Relaxed structures from a DFT study of the reaction TiCpCl3* → Ti(cyclo[CCHCHCHCH])Cl3* + H* on Si-terminated C54-TiSi2(111) precovered with 8.8 Cl per nm²

They can include metastable forms and reference structures, such as a clean host or a free molecule. Learned potentials proposed many of the starting structures, and made any amorphous part.

A slab (Cl12Si48Ti24), relaxed in rev-vdW-DF2 with the first 30 atoms held:
84
Lattice="11.8869 0 0 -3.2621 11.4608 0 0 0 27.5" pbc="T T F"
Si 0.07 2.651 6
Si 6.014 2.651 6
Si 2.945 6.471 6
Si 8.889 6.471 6
Si -0.123 10.292 6
Si 5.82 10.292 6
Si 3.042 1.896 6.934
Si 8.986 1.896 6.934
Si -0.026 5.716 6.934
Si 5.917 5.716 6.934
Si 2.849 9.536 6.934
Si 8.792 9.536 6.934
Ti 5.072 0.384 7.256
Ti 11.016 0.384 7.256
Ti 2.004 4.204 7.256
Ti 7.947 4.204 7.256
Ti -1.065 8.024 7.256
Ti 4.879 8.024 7.256
Ti -0.968 3.448 8.19
Ti 4.975 3.448 8.19
Ti 1.907 7.269 8.19
Ti 7.85 7.269 8.19
Ti -1.162 11.089 8.19
Ti 4.782 11.089 8.19
Si 1.062 1.936 8.512
Si 7.005 1.936 8.512
Si 3.937 5.757 8.512
Si 9.88 5.757 8.512
Si 0.868 9.577 8.512
Si 6.812 9.577 8.512
Si 0.969 5.031 9.42
Si 6.889 5.048 9.419
Si -2.132 8.844 9.447
Si 3.968 1.213 9.451
Si 9.92 1.213 9.465
Si 3.777 8.856 9.46
Si 2.947 3.473 9.687
Si 8.825 3.491 9.668
Si -0.162 7.257 9.683
Si 5.77 7.264 9.666
Si 2.687 11.143 9.718
Si 8.65 11.121 9.73
Si 0.091 2.707 10.501
Si 5.921 2.706 10.566
Si 2.787 6.489 10.584
Si -0.22 10.313 10.595
Si 5.755 10.35 10.627
Si 8.796 6.485 10.773
Ti -1.031 4.948 10.963
Ti 4.883 5.021 11.015
Ti 7.726 8.795 11.015
Ti 2.059 1.148 11.187
Ti 7.988 1.222 11.191
Ti 1.791 8.783 11.22
Ti 1.913 4.206 11.85
Ti 7.859 4.205 11.93
Ti -1.212 7.975 11.877
Ti 4.692 7.984 11.851
Ti 10.886 0.336 12.047
Ti 4.935 0.373 12.013
Si 9.917 2.781 12.071
Si 0.794 6.427 12.095
Si 3.755 10.402 12.097
Si 3.983 2.842 12.158
Si 6.689 6.469 12.203
Si -2.303 10.196 12.222
Si 0.304 2.555 12.869
Si 6.152 2.686 13.151
Si 3.454 5.658 13.206
Si 0.189 9.583 13.254
Cl 8.963 0.543 13.469
Si 6.483 8.736 13.521
Cl 3.019 0.411 13.573
Cl 2.946 7.913 13.571
Cl 9.185 3.838 13.998
Cl 2.894 11.031 14.103
Si 7.833 6.943 14.205
Cl -1.913 7.114 14.166
Cl 8.717 10.983 14.225
Cl 4.07 5.397 15.173
Cl 6.198 2.626 15.256
Cl 0.398 9.23 15.309
Cl 5.8 9.374 15.426
Cl 7.523 6.104 16.054
